Relaxed structures: Fm-3m CaF2(111) on C2/c PrNbO4(110)

5 cells of CaF2(111) on 2 of PrNbO4(110), with [1-21] along [1-10]; the film is strained by +3.1% and −0.3% in the plane and −1.2% along its normal. The learned potential PET-MAD placed the film on the substrate, for up to three pairs of terminations. DFT then relaxed up to 6 Å on each side of the interface, with the rest of the substrate held and the rest of the film rigid, and the same atoms of each slab alone.

The interface (30 Ca, 60 F, 16 Nb, 64 O and 16 Pr atoms), relaxed in r2SCAN+rVV10:
186
Lattice="-2.4116 6.3138 0 -7.9684 -6.3138 0 0 0 51.2" pbc="T T F"
O -8.955 0.03 6.776
O -3.765 0.03 6.776
Pr -5.318 -1.85 7.093
Pr -2.539 4.464 7.093
O -6.863 2.287 7.408
O -1.673 2.287 7.408
O -6.98 -3.404 7.724
O -4.202 2.909 7.724
Nb -8 0.923 8.05
Nb -2.81 0.923 8.05
O -6.666 -0.412 8.359
O -1.476 -0.411 8.359
O -9.336 -1.862 9.01
O -4.146 -1.862 9.01
Nb -8.12 -3.302 9.224
Nb -5.341 3.012 9.224
O -6.667 -5.233 9.637
O -3.889 1.081 9.637
O -6.432 1.767 10.161
O -1.242 1.767 10.161
O -6.967 -2.574 10.479
O -4.188 3.74 10.479
Pr -5.576 -0.496 10.574
Pr -2.798 5.818 10.574
Pr -5.754 -4.177 11.879
O -9.544 -2.135 11.943
O -4.354 -2.135 11.943
Pr -2.976 2.137 11.879
O -7.241 -0.14 12.365
O -2.051 -0.14 12.365
O -7.425 -5.781 12.689
O -4.646 0.533 12.689
Nb -8.349 -1.462 13.186
Nb -3.159 -1.462 13.186
O -7.154 -2.854 13.436
O -4.376 3.46 13.436
O -6.949 2.107 13.985
O -1.759 2.108 13.985
Nb -5.754 0.715 14.235
Nb -0.564 0.715 14.235
O -9.457 -1.279 14.732
O -4.267 -1.279 14.732
O -6.862 -0.607 15.056
O -1.672 -0.607 15.056
O -7.338 -4.925 15.478
Pr -5.937 -2.883 15.542
O -4.559 1.389 15.478
Pr -3.159 3.43 15.542
Pr -8.533 -0.239 16.815
Pr -3.342 -0.239 16.815
O -7.132 1.803 16.878
O -1.942 1.803 16.878
O -7.608 -2.516 17.3
O -4.83 3.798 17.3
O -5.013 -1.843 17.624
O -2.235 4.471 17.624
Nb -8.716 -3.838 18.122
Nb -5.937 2.476 18.122
O -7.521 -5.23 18.371
O -4.743 1.084 18.371
O -7.316 -0.269 18.921
O -2.126 -0.269 18.921
Nb -6.121 -1.661 19.17
Nb -3.342 4.653 19.17
O -4.634 -3.656 19.668
O -1.855 2.658 19.668
O -7.229 -2.983 19.992
O -4.45 3.331 19.992
O -4.916 -0.993 20.394
O -2.156 5.315 20.426
Pr -8.723 1.051 20.494
Pr -3.53 1.068 20.474
Pr -3.725 -2.638 21.724
Pr -8.873 -2.622 21.766
O -7.523 -0.59 21.809
O -2.354 -0.555 21.856
O -5.287 1.403 22.081
O -8.025 -4.896 22.224
O -5.405 -4.207 22.645
O -2.649 2.194 22.623
Nb -6.328 0.146 23.035
Nb -1.17 0.16 23.078
O -5.179 -1.336 23.258
O -2.379 5.048 23.336
O -5.009 3.593 23.884
O -7.688 -2.749 24.006
Nb -3.701 2.258 24.224
Nb -6.399 -4.138 24.298
O -7.551 0.296 24.477
O -2.316 0.443 24.545
O -4.885 0.88 24.746
O -7.623 -5.367 25.144
Pr -9.083 -1.316 25.248
Pr -3.902 -1.26 25.152
O -5.312 -3.407 25.593
O -2.892 3.18 25.624
F -2.049 -0.672 27.047
F -8.577 -2.84 27.055
F -5.257 -1.3 27.145
F -8.307 0.325 27.215
F -4.811 1.96 27.45
Ca -8.231 -5.14 27.54
Ca -7.007 2.239 27.799
Ca -3.447 3.653 27.9
Ca -7.322 -1.421 28.205
Ca -3.892 0.064 28.27
F -2.321 1.674 28.639
F -2.061 5.348 28.582
F -6.659 -3.571 28.672
F -3.298 -2.195 28.77
F -6.142 0.332 28.943
F -8.228 -5.169 30.276
F -3.363 3.626 30.259
F -7.651 -1.436 30.367
F -7.017 2.38 30.368
F -3.895 -0.059 30.455
Ca -9.915 -0.955 31.008
Ca -6.798 -3.551 31.075
Ca -3.167 -2.26 31.077
Ca -2.436 1.603 31.087
Ca -6.206 0.335 31.174
F -9.057 -3.053 31.844
F -5.395 -1.797 31.835
F -1.685 -0.55 31.831
F -8.445 0.688 31.852
F -4.745 2.01 31.869
F -6.849 -3.504 33.412
F -3.179 -2.241 33.412
F -9.889 -0.979 33.412
F -6.22 0.284 33.412
F -2.55 1.547 33.412
Ca -9.078 -3.078 34.173
Ca -5.409 -1.816 34.173
Ca -1.739 -0.553 34.173
Ca -8.449 0.71 34.173
Ca -4.78 1.973 34.173
F -8.267 -5.177 34.935
F -7.638 -1.389 34.935
F -3.968 -0.126 34.935
F -7.009 2.4 34.935
F -3.339 3.662 34.935
F -9.086 -3.083 36.506
F -5.416 -1.821 36.506
F -1.746 -0.558 36.506
F -8.457 0.705 36.506
F -4.787 1.968 36.506
Ca -8.274 -5.183 37.267
Ca -7.645 -1.395 37.267
Ca -3.976 -0.132 37.267
Ca -7.016 2.394 37.267
Ca -3.347 3.656 37.267
F -6.834 -3.493 38.029
F -3.164 -2.231 38.029
F -9.875 -0.968 38.029
F -6.205 0.295 38.029
F -2.535 1.558 38.029
F -8.299 -5.198 39.601
F -7.67 -1.409 39.601
F -4 -0.147 39.601
F -7.04 2.379 39.601
F -3.371 3.642 39.601
Ca -6.859 -3.512 40.366
Ca -3.189 -2.249 40.366
Ca -9.899 -0.987 40.366
Ca -6.23 0.276 40.366
Ca -2.56 1.539 40.366
F -9.096 -3.087 41.131
F -5.427 -1.825 41.131
F -1.757 -0.562 41.131
F -8.467 0.701 41.131
F -4.797 1.964 41.131
F -6.898 -3.528 42.674
F -3.228 -2.265 42.674
F -9.939 -1.002 42.674
F -6.269 0.261 42.674
F -2.599 1.524 42.674
Ca -9.126 -3.102 43.445
Ca -5.456 -1.839 43.445
Ca -1.786 -0.576 43.445
Ca -8.497 0.687 43.445
Ca -4.827 1.95 43.445
F -8.333 -5.209 44.231
F -7.704 -1.421 44.231
F -4.034 -0.158 44.231
F -7.075 2.367 44.231
F -3.405 3.63 44.231

The slab of C2/c PrNbO4(110) alone (16 Nb, 64 O and 16 Pr atoms), relaxed in r2SCAN+rVV10:
96
Lattice="-2.4116 6.3138 0 -7.9684 -6.3138 0 0 0 32" pbc="T T F"
O -8.955 0.03 6.593
O -3.765 0.03 6.593
Pr -5.318 -1.85 6.911
Pr -2.539 4.464 6.911
O -6.863 2.287 7.225
O -1.673 2.287 7.225
O -6.98 -3.404 7.541
O -4.202 2.909 7.541
Nb -8 0.923 7.868
Nb -2.81 0.923 7.868
O -6.666 -0.412 8.176
O -1.476 -0.411 8.176
O -9.336 -1.862 8.827
O -4.146 -1.862 8.827
Nb -8.12 -3.302 9.041
Nb -5.341 3.012 9.041
O -6.667 -5.233 9.454
O -3.889 1.081 9.454
O -6.432 1.767 9.978
O -1.242 1.767 9.978
O -6.967 -2.574 10.297
O -4.188 3.74 10.297
Pr -5.576 -0.496 10.392
Pr -2.798 5.818 10.392
Pr -5.754 -4.177 11.697
Pr -2.976 2.137 11.697
O -9.544 -2.135 11.76
O -4.354 -2.135 11.76
O -7.241 -0.14 12.182
O -2.051 -0.14 12.182
O -7.425 -5.781 12.506
O -4.646 0.533 12.506
Nb -8.349 -1.462 13.004
Nb -3.159 -1.462 13.004
O -7.154 -2.854 13.253
O -4.376 3.46 13.253
O -6.949 2.107 13.803
O -1.759 2.108 13.803
Nb -5.754 0.715 14.052
Nb -0.564 0.715 14.052
O -9.457 -1.279 14.55
O -4.267 -1.279 14.55
O -6.862 -0.607 14.873
O -1.672 -0.607 14.873
O -7.338 -4.925 15.296
O -4.559 1.389 15.296
Pr -5.937 -2.883 15.359
Pr -3.159 3.43 15.359
Pr -8.533 -0.239 16.632
Pr -3.342 -0.239 16.632
O -7.132 1.803 16.696
O -1.942 1.803 16.696
O -7.608 -2.516 17.118
O -4.83 3.798 17.118
O -5.013 -1.843 17.442
O -2.235 4.471 17.442
Nb -8.716 -3.838 17.939
Nb -5.937 2.476 17.939
O -7.521 -5.23 18.189
O -4.743 1.084 18.189
O -7.316 -0.269 18.738
O -2.126 -0.269 18.738
Nb -6.121 -1.661 18.988
Nb -3.342 4.653 18.988
O -4.634 -3.656 19.485
O -1.855 2.658 19.485
O -7.229 -2.983 19.809
O -4.45 3.331 19.809
O -4.922 -0.993 20.22
O -2.143 5.321 20.22
Pr -8.723 1.056 20.309
Pr -3.533 1.056 20.309
Pr -8.893 -2.625 21.558
Pr -3.703 -2.625 21.558
O -7.532 -0.562 21.678
O -2.342 -0.562 21.678
O -8.03 -4.885 21.986
O -5.252 1.429 21.986
O -5.38 -4.2 22.48
O -2.602 2.114 22.48
Nb -6.359 0.188 22.909
Nb -1.169 0.188 22.909
O -5.17 -1.289 23.085
O -2.392 5.025 23.085
O -7.789 -2.716 23.771
O -5.011 3.598 23.771
Nb -6.464 -4.064 24.069
Nb -3.686 2.249 24.069
O -7.493 0.307 24.414
O -2.303 0.307 24.414
O -7.623 -5.428 24.695
O -4.845 0.886 24.695
Pr -9.178 -1.299 24.987
Pr -3.988 -1.3 24.987
O -5.52 -3.175 25.36
O -2.741 3.139 25.36

The strained slab of Fm-3m CaF2(111) alone (30 Ca and 60 F atoms), relaxed in r2SCAN+rVV10:
90
Lattice="-2.4116 6.3138 0 -7.9684 -6.3138 0 0 0 30.24" pbc="T T F"
F -9.096 -3.048 6.609
F -5.426 -1.785 6.609
F -1.757 -0.522 6.609
F -8.467 0.74 6.609
F -4.797 2.003 6.609
Ca -8.303 -5.155 7.396
Ca -7.674 -1.366 7.396
Ca -4.004 -0.104 7.396
Ca -7.045 2.422 7.396
Ca -3.375 3.685 7.396
F -6.862 -3.467 8.165
F -3.192 -2.204 8.165
F -9.902 -0.942 8.165
F -6.233 0.321 8.165
F -2.563 1.584 8.165
F -8.331 -5.17 9.711
F -7.702 -1.381 9.711
F -4.032 -0.118 9.711
F -7.073 2.407 9.711
F -3.403 3.67 9.711
Ca -6.896 -3.483 10.475
Ca -3.226 -2.22 10.475
Ca -9.937 -0.958 10.475
Ca -6.267 0.305 10.475
Ca -2.597 1.568 10.475
F -9.129 -3.059 11.238
F -5.459 -1.796 11.238
F -1.789 -0.534 11.238
F -8.5 0.729 11.238
F -4.83 1.992 11.238
F -6.923 -3.501 12.811
F -3.254 -2.238 12.811
F -9.964 -0.976 12.811
F -6.294 0.287 12.811
F -2.625 1.55 12.811
Ca -9.153 -3.075 13.573
Ca -5.483 -1.812 13.573
Ca -1.813 -0.55 13.573
Ca -8.524 0.713 13.573
Ca -4.854 1.976 13.573
F -8.341 -5.174 14.334
F -7.712 -1.386 14.334
F -4.043 -0.123 14.334
F -7.083 2.403 14.334
F -3.414 3.665 14.334
F -9.16 -3.08 15.905
F -5.491 -1.817 15.905
F -1.821 -0.555 15.905
F -8.531 0.708 15.905
F -4.862 1.971 15.905
Ca -8.349 -5.18 16.667
Ca -7.72 -1.391 16.667
Ca -4.05 -0.129 16.667
Ca -7.091 2.397 16.667
Ca -3.421 3.659 16.667
F -6.909 -3.49 17.428
F -3.239 -2.228 17.428
F -9.949 -0.965 17.428
F -6.279 0.298 17.428
F -2.61 1.561 17.428
F -8.373 -5.195 19.001
F -7.744 -1.406 19.001
F -4.074 -0.144 19.001
F -7.115 2.382 19.001
F -3.445 3.645 19.001
Ca -6.933 -3.509 19.765
Ca -3.264 -2.246 19.765
Ca -9.974 -0.983 19.765
Ca -6.304 0.279 19.765
Ca -2.635 1.542 19.765
F -9.171 -3.084 20.53
F -5.501 -1.822 20.53
F -1.831 -0.559 20.53
F -8.542 0.704 20.53
F -4.872 1.967 20.53
F -6.973 -3.525 22.073
F -3.303 -2.262 22.073
F -6.344 0.264 22.073
F -2.674 1.527 22.073
F -2.045 5.315 22.073
Ca -5.53 -1.836 22.844
Ca -1.861 -0.573 22.844
Ca -8.571 0.69 22.844
Ca -4.902 1.953 22.844
Ca -1.232 3.215 22.844
F -7.778 -1.418 23.631
F -4.109 -0.155 23.631
F -0.439 1.108 23.631
F -7.149 2.37 23.631
F -3.48 3.633 23.631
